Relaxed structures from a DFT study of the gas-phase reaction MoOCl4 + Si(NH2)(OSiH3)3 → Mo(NHSi(OSiH3)3)(OH)Cl4; second reactant: a molecular model of an amino group on oxide, surface modeled: silicon oxynitride

They can include metastable forms and fragments. Learned potentials proposed many of the starting structures.

A free molecule (4 Cl, 11 H, 1 Mo, 1 N, 4 O and 4 Si atoms, singlet), relaxed in ωB97X-D3(BJ):
25
pbc="F F F"
Mo 1.712 -1.968 0.768
Cl 3.85 -1.131 1.096
Cl 2.27 -2.224 -1.512
Cl 2.725 -3.999 1.099
Cl 0.882 -2.207 2.866
N 1.368 -0.111 0.688
H 2.091 0.555 0.934
Si -0.142 0.58 0.106
O -0.357 0.095 -1.423
Si 0.415 0.524 -2.831
H 0.347 -0.629 -3.755
H 1.817 0.901 -2.535
H -0.3 1.686 -3.415
O 0.09 2.177 0.187
Si -0.815 3.498 0.598
H -2.173 3.372 0.015
H -0.908 3.594 2.075
H -0.131 4.691 0.049
O -1.38 0.145 1.028
Si -2.546 -1.021 1.161
H -2.817 -1.608 -0.174
H -2.115 -2.065 2.115
H -3.767 -0.345 1.662
O 0.027 -2.284 0.077
H -0.143 -2.228 -0.877

The reactants' complex (4 Cl, 11 H, 1 Mo, 1 N, 4 O and 4 Si atoms, singlet), relaxed in ωB97X-D3(BJ):
25
pbc="F F F"
Mo -2.26 1.012 -1.442
Cl -1.869 -0.664 -2.954
Cl -1.736 2.503 -3.265
Cl -1.883 2.842 -0.1
Cl -4.451 1.25 -1.729
O -2.2 -0.035 -0.16
N 0.013 1.006 -1.407
H 0.288 0.675 -2.329
H 0.27 1.99 -1.374
Si 0.799 0.079 -0.114
O 0.382 0.734 1.281
Si -0.525 1.043 2.619
H -0.357 2.472 2.967
H -1.949 0.729 2.377
H -0.006 0.193 3.72
O 0.373 -1.463 -0.271
Si -0.649 -2.583 0.388
H -1.798 -2.812 -0.515
H -1.108 -2.109 1.716
H 0.127 -3.836 0.549
O 2.386 0.232 -0.369
Si 3.74 -0.629 0.018
H 3.519 -1.353 1.296
H 4.863 0.326 0.16
H 4.032 -1.602 -1.063
